Relaxed surfaces of Sr3Se2As2Mg2 (R-3m)

Miller indices refer to the conventional cell with roughly a = 4.4 Å, c = 43.8 Å. A slab's termination, or an adsorbate's site, needn't be the most stable one. Unless it was free, the lattice is the bulk crystal's, which may come from another functional.

A (10-17) slab (8 As, 8 Mg, 8 Se and 12 Sr atoms), relaxed in r2SCAN+rVV10:
36
Lattice="4.4045 0 0 -2.2022 17.1057 0 0 0 27.2459" pbc="T T F"
Mg 0 7.06 8.045
As 2.202 8.396 8.336
Sr 0 10.74 8.499
Se 2.202 12.914 8.537
Se 0 0.207 8.843
Sr 0 15.12 8.783
Sr 2.202 2.405 9.049
As 0 4.708 9.111
Mg 2.202 5.999 9.847
Mg 2.202 8.988 10.955
As 0 10.359 11.605
Sr 2.202 12.691 11.663
Se 0 14.896 11.831
Sr 0 0.004 11.969
Se 2.202 2.202 12.14
Sr 0 4.407 12.304
As 2.202 6.722 12.418
Mg 0 8.067 13.054
Mg 0 11.023 14.192
As 2.202 12.368 14.827
Sr 0 14.683 14.942
Se 2.202 16.889 15.106
Sr 2.202 1.98 15.277
Se 0 4.194 15.415
Sr 2.202 6.4 15.583
As 0 8.731 15.641
Mg 2.202 10.102 16.291
Mg 2.202 13.091 17.399
As 0 14.383 18.134
Sr 2.202 16.685 18.196
Se 2.202 1.778 18.403
Sr 0 3.97 18.463
Se 2.202 6.177 18.709
Sr 0 8.351 18.747
As 2.202 10.695 18.91
Mg 0 12.03 19.201

A (1 0 -1 10) slab (8 As, 8 Mg, 8 Se and 12 Sr atoms), relaxed in r2SCAN+rVV10:
36
Lattice="4.4045 0 0 0 19.3663 0 0 0 25.5593" pbc="T T F"
As 0 4.072 7.745
Sr 2.202 1.848 8.004
Mg 2.202 5.306 8.161
Se 0 18.988 8.229
Sr 2.202 16.889 8.534
Se 0 14.671 8.687
Sr 2.202 12.584 8.967
Mg 2.202 8.926 9.071
As 0 10.248 9.184
As 2.202 6.743 10.478
Sr 0 4.324 10.859
Mg 0 8.114 11.018
Se 2.202 2.172 11.137
Sr 0 0.007 11.322
Se 2.202 17.143 11.603
Mg 0 11.238 11.677
Sr 0 14.995 11.798
As 2.202 12.675 12.108
As 0 9.196 13.451
Sr 2.202 6.875 13.762
Mg 2.202 10.632 13.882
Se 0 4.727 13.957
Sr 2.202 2.497 14.238
Se 0 0.333 14.422
Mg 2.202 13.756 14.541
Sr 2.202 17.546 14.7
As 0 15.127 15.082
As 2.202 11.623 16.375
Mg 0 12.945 16.488
Sr 0 9.287 16.593
Se 2.202 7.2 16.872
Sr 0 4.982 17.026
Se 2.202 2.883 17.331
Mg 0 16.565 17.398
Sr 0 0.657 17.555
As 2.202 17.798 17.814
